Relaxed point defects in RbErZnSe3 (Cmcm)

Each is one defect in a periodic cell, named by the atoms that it adds and removes. Nearby atoms may have rearranged, and its site needn't be the most stable one. Unless it was free, the lattice is the bulk crystal's, which may come from another functional.

One Se vacancy (Er8Rb8Se23Zn8, charge +2), relaxed in r2SCAN+rVV10:
47
Lattice="6.1227 -7.5144 0 10.2045 7.5144 0 -2.0409 -7.5144 10.7697" pbc="T T T"
Er 4.105 -0.026 0.01
Er 8.142 -0.012 0.013
Er 0.071 -0.075 0.052
Er 12.176 -0.061 0.053
Se 14.289 1.763 0.529
Se 8.174 -5.686 0.579
Se 10.203 1.848 0.607
Se 6.123 1.851 0.661
Rb 6.077 -3.661 2.417
Rb 2.093 -3.654 2.574
Se 6.13 -8.443 2.699
Zn 4.092 -6.929 2.652
Zn 8.118 -6.898 2.657
Rb 10.201 -3.664 2.655
Se 12.256 -0.923 2.699
Zn 6.125 0.596 2.724
Zn 10.247 0.6 2.664
Rb 8.155 3.839 2.685
Se 4.069 -0.869 2.767
Se 8.172 -0.887 2.762
Se 4.091 -5.655 4.716
Se 8.009 -5.528 4.693
Se 10.335 1.951 4.704
Se 6.127 1.743 4.865
Er 9.942 -7.26 5.311
Er 8.415 0.228 5.317
Er 2.105 -7.548 5.392
Er 6.07 -7.548 5.394
Se 4.094 -9.42 6.017
Se 10.136 -1.854 5.986
Se 2.123 -1.838 5.991
Se 10.158 -6.635 8.045
Se 8.212 0.867 8.042
Rb 6.146 -11.379 8.093
Zn 8.114 -8.176 8.097
Zn 4.08 -8.143 8.09
Se 2.032 -6.666 8.077
Se 6.113 -6.639 8.08
Rb 12.264 -3.861 8.073
Zn 10.243 -0.683 8.097
Rb 4.016 -3.919 8.178
Rb 8.189 -3.886 8.188
Zn 12.244 -7.7 8.45
Se 6.112 -1.902 10.051
Se 0.033 -9.437 10.161
Se 4.087 -9.399 10.156
Se 8.128 -9.414 10.166

One Se vacancy (Er8Rb8Se23Zn8), relaxed in r2SCAN+rVV10:
47
Lattice="6.1227 -7.5144 0 10.2045 7.5144 0 -2.0409 -7.5144 10.7697" pbc="T T T"
Er 4.082 -0.023 0.042
Er 8.196 -0.019 0.049
Er 6.081 -7.51 0.056
Se 8.163 -5.669 0.638
Se 6.14 1.842 0.629
Se 10.24 1.834 0.665
Se 14.236 1.852 0.677
Se 6.02 -8.384 2.698
Zn 8.1 -6.947 2.699
Rb 6.116 -3.688 2.702
Rb 10.237 -3.661 2.697
Rb 2.006 -3.559 2.695
Se 4.095 -0.909 2.695
Se 8.259 -0.913 2.687
Zn 6.206 0.555 2.685
Zn 10.889 0.554 2.687
Zn 13.574 0.578 2.7
Rb 8.169 3.836 2.681
Se 4.026 -5.671 4.726
Se 6.142 1.836 4.744
Se 10.237 1.838 4.707
Se 8.16 -5.665 4.755
Er 6.09 -7.509 5.337
Er 4.09 -0.02 5.35
Er 8.205 -0.021 5.329
Er 2.035 -7.45 5.513
Se 4.039 -9.369 5.987
Se 2.027 -1.864 5.999
Se 6.146 -1.874 6.004
Se 10.252 -1.872 6.007
Se 10.209 -6.605 8.031
Rb 4.089 -3.861 8.02
Rb 6.115 -11.367 8.054
Zn 4.093 -8.131 8.088
Zn 8.157 -8.124 8.06
Se 2.038 -6.607 8.135
Se 6.121 -6.641 8.08
Rb 8.161 -3.857 8.098
Rb 12.255 -3.864 8.136
Zn 6.139 -0.616 8.065
Zn 10.191 -0.619 8.096
Se 8.165 0.871 8.076
Se 4.092 -9.39 10.15
Se -0.022 -9.379 10.163
Se 8.213 -9.377 10.154
Se 6.082 -1.866 10.159
Er 10.207 -7.446 10.643

One Se vacancy (Er8Rb8Se23Zn8, charge -2), relaxed in r2SCAN+rVV10:
47
Lattice="6.1227 -7.5144 0 10.2045 7.5144 0 -2.0409 -7.5144 10.7697" pbc="T T T"
Er 6.098 -7.463 0.046
Er 8.197 0.045 0.048
Er 12.24 -0.006 0.332
Se 8.192 -5.604 0.616
Se 6.112 1.904 0.624
Se 10.172 1.898 0.635
Se 14.311 1.879 0.631
Se 6.238 -8.396 2.686
Zn 8.198 -6.897 2.683
Rb 2.054 -3.717 2.694
Rb 6.078 -3.693 2.687
Rb 10.236 -3.515 2.695
Se 4.081 -0.874 2.691
Se 8.051 -0.885 2.697
Zn 10.495 0.246 2.689
Zn 13.99 0.214 2.693
Zn 6.089 0.612 2.694
Rb 8.19 3.928 2.69
Se 10.167 1.891 4.739
Se 4.105 -5.633 4.751
Se 8.184 -5.613 4.758
Se 12.23 -5.609 4.761
Er 12.241 -0.006 5.051
Er 6.098 -7.466 5.333
Er 8.194 0.048 5.335
Er 10.212 -7.482 5.433
Se 4.071 -9.376 5.955
Se 8.174 -9.345 6.025
Se 10.22 -1.86 5.966
Se 6.137 -1.825 6.035
Rb 6.128 -11.369 8.005
Zn 4.064 -8.114 8.025
Se 2.044 -6.639 7.982
Rb 4.087 -3.865 8.044
Zn 10.223 -0.589 8.03
Zn 8.198 -8.12 8.126
Se 6.132 -6.646 8.075
Rb 8.169 -3.858 8.136
Rb 12.244 -3.864 8.113
Zn 6.105 -0.595 8.133
Se 8.16 0.885 8.074
Se 10.204 -6.637 8.17
Se -0.001 -9.337 10.127
Se 4.083 -9.349 10.119
Se 8.175 -9.39 10.193
Se 6.105 -1.858 10.202
Er 2.043 -7.482 10.72

One Se vacancy (Er8Rb8Se23Zn8, charge -4), relaxed in r2SCAN+rVV10:
47
Lattice="6.1227 -7.5144 0 10.2045 7.5144 0 -2.0409 -7.5144 10.7697" pbc="T T T"
Er 6.022 -7.467 0.097
Er 8.254 0.032 0.111
Er 12.225 -0.008 0.377
Se 4.122 -5.583 0.566
Se 8.189 -5.625 0.631
Se 6.105 1.888 0.62
Se 10.125 1.948 0.597
Se 6.313 -8.448 2.697
Zn 8.216 -6.935 2.692
Rb 2.066 -3.766 2.684
Rb 6.068 -3.743 2.701
Rb 10.25 -3.456 2.677
Se 7.951 -0.959 2.682
Se 4.086 -0.902 2.691
Zn 10.793 0.435 2.699
Zn 13.678 0.402 2.69
Zn 6.075 0.59 2.684
Rb 8.171 3.989 2.7
Se 12.236 -5.628 4.748
Se 4.145 -5.581 4.823
Se 8.199 -5.631 4.755
Se 10.153 1.953 4.795
Er 12.241 -0.008 5.008
Er 6.04 -7.483 5.279
Er 8.283 0.05 5.267
Er 10.229 -7.495 5.428
Se 4.071 -9.385 6.006
Se 8.173 -9.348 5.993
Se 10.239 -1.881 5.984
Se 6.167 -1.834 6.01
Rb 6.124 -11.39 8.001
Se 2.041 -6.656 8.004
Rb 4.089 -3.875 8.004
Zn 10.216 -0.617 8.045
Zn 4.081 -8.114 8.057
Zn 8.176 -8.12 8.091
Se 10.209 -6.66 8.149
Se 6.13 -6.645 8.078
Rb 12.253 -3.878 8.129
Zn 6.121 -0.623 8.115
Se 8.166 0.845 8.07
Rb 8.168 -3.873 8.168
Se 4.088 -9.358 10.148
Se 8.169 -9.403 10.137
Se -0.02 -9.341 10.151
Se 6.077 -1.865 10.188
Er 2.042 -7.492 10.723

One Se vacancy (Er8Rb8Se23Zn8, charge -3, atomic moments summing to 0.5 μB), relaxed in r2SCAN+rVV10:
47
Lattice="6.1227 -7.5144 0 10.2045 7.5144 0 -2.0409 -7.5144 10.7697" pbc="T T T"
Er 6.082 -7.452 0.056
Er 8.217 0.046 0.06
Er 12.244 -0.021 0.426
Se 4.132 -5.607 0.592
Se 8.199 -5.606 0.626
Se 6.109 1.897 0.623
Se 10.148 1.918 0.601
Se 6.256 -8.399 2.693
Zn 8.209 -6.907 2.691
Rb 2.055 -3.765 2.69
Rb 6.088 -3.697 2.7
Rb 10.252 -3.492 2.685
Se 4.084 -0.885 2.693
Se 8.043 -0.889 2.692
Zn 10.57 0.322 2.691
Zn 13.934 0.291 2.693
Zn 6.088 0.601 2.691
Rb 8.181 3.952 2.694
Se 4.142 -5.603 4.802
Se 8.201 -5.615 4.76
Se 12.232 -5.613 4.755
Se 10.156 1.915 4.775
Er 12.249 -0.018 4.959
Er 6.087 -7.462 5.325
Er 8.224 0.058 5.327
Er 10.227 -7.481 5.442
Se 4.083 -9.367 5.97
Se 8.181 -9.339 6.017
Se 10.233 -1.859 5.959
Se 6.153 -1.827 6.039
Rb 6.132 -11.373 7.998
Zn 4.073 -8.104 8.03
Se 2.049 -6.64 7.986
Rb 4.093 -3.862 8.042
Zn 10.238 -0.598 8.021
Zn 8.202 -8.107 8.117
Se 6.138 -6.632 8.078
Rb 12.253 -3.865 8.101
Zn 6.113 -0.596 8.14
Se 8.174 0.873 8.076
Se 10.213 -6.639 8.169
Rb 8.174 -3.855 8.159
Se -0.002 -9.335 10.128
Se 4.089 -9.349 10.124
Se 8.173 -9.382 10.171
Se 6.102 -1.848 10.21
Er 2.047 -7.481 10.713

One Se vacancy (Er8Rb8Se23Zn8, charge -1, atomic moments summing to 0.6 μB), relaxed in r2SCAN+rVV10:
47
Lattice="6.1227 -7.5144 0 10.2045 7.5144 0 -2.0409 -7.5144 10.7697" pbc="T T T"
Er 6.09 -7.478 0.054
Er 8.199 0.013 0.053
Er 12.251 0.02 0.073
Se 8.178 -5.633 0.632
Se 6.124 1.866 0.629
Se 14.271 1.874 0.646
Se 10.218 1.85 0.669
Se 6.107 -8.386 2.693
Zn 8.143 -6.929 2.692
Rb 2.026 -3.651 2.696
Rb 6.096 -3.69 2.695
Rb 10.247 -3.578 2.701
Se 4.079 -0.895 2.694
Se 8.169 -0.896 2.695
Zn 10.687 0.368 2.704
Zn 13.807 0.376 2.686
Zn 6.142 0.57 2.693
Rb 8.175 3.878 2.687
Se 4.058 -5.656 4.728
Se 10.206 1.869 4.732
Se 8.172 -5.642 4.76
Se 12.24 -5.643 4.751
Er 6.088 -7.483 5.335
Er 8.197 0.019 5.332
Er 12.237 0.022 5.314
Er 10.212 -7.509 5.388
Se 4.059 -9.382 5.977
Se 8.16 -9.358 6.008
Se 6.139 -1.854 6.011
Se 10.226 -1.873 5.999
Rb 6.121 -11.374 8.021
Se 2.039 -6.631 8.045
Rb 4.085 -3.868 8.03
Zn 4.082 -8.12 8.056
Zn 8.168 -8.126 8.093
Se 6.126 -6.638 8.079
Se 10.206 -6.636 8.112
Rb 8.165 -3.864 8.12
Rb 12.244 -3.868 8.133
Zn 6.129 -0.614 8.091
Zn 10.205 -0.61 8.071
Se 8.164 0.877 8.077
Se 4.087 -9.365 10.134
Se -0.015 -9.359 10.155
Se 8.187 -9.395 10.169
Se 6.104 -1.869 10.169
Er 2.037 -7.508 10.767

One Se vacancy (Er8Rb8Se23Zn8, charge +1, atomic moments summing to 0.4 μB), relaxed in r2SCAN+rVV10:
47
Lattice="6.1227 -7.5144 0 10.2045 7.5144 0 -2.0409 -7.5144 10.7697" pbc="T T T"
Er 4.077 -0.028 0.016
Er 10.218 7.489 0
Se 8.168 -5.668 0.628
Se 6.12 1.85 0.622
Se 14.277 1.847 0.642
Se 10.222 1.851 0.631
Se 6.105 -8.42 2.697
Zn 4.142 -6.864 2.703
Zn 8.163 -6.913 2.697
Rb 2.039 -3.668 2.692
Rb 6.143 -3.656 2.699
Rb 10.222 -3.645 2.698
Se 4.082 -0.915 2.693
Se 8.181 -0.904 2.69
Zn 6.116 0.604 2.691
Zn 10.14 0.647 2.687
Rb 8.108 3.904 2.683
Se 10.213 1.854 4.74
Se 4.067 -5.664 4.762
Se 8.166 -5.667 4.765
Se 6.12 1.847 4.76
Er 6.139 -7.535 5.389
Er 4.082 -0.028 5.37
Er 8.156 -0.019 5.384
Er 2.044 -7.475 5.463
Se 4.051 -9.371 5.966
Se 2.046 -1.888 6.033
Se 6.128 -1.882 6.024
Se 10.244 -1.858 5.966
Rb 8.163 -3.863 8.048
Rb 6.12 -11.375 8.101
Zn 4.082 -8.138 8.068
Zn 8.16 -8.142 8.092
Se 2.035 -6.619 8.076
Se 6.121 -6.647 8.077
Se 10.203 -6.62 8.078
Rb 4.094 -3.87 8.105
Rb 12.26 -3.87 8.051
Zn 6.126 -0.622 8.087
Zn 10.202 -0.629 8.069
Se 8.165 0.868 8.077
Se -0.001 -9.407 10.128
Se 4.079 -9.397 10.131
Se 8.201 -9.372 10.198
Se 6.093 -1.865 10.183
Er 10.207 -7.478 10.692
Er 6.11 -7.531 10.768
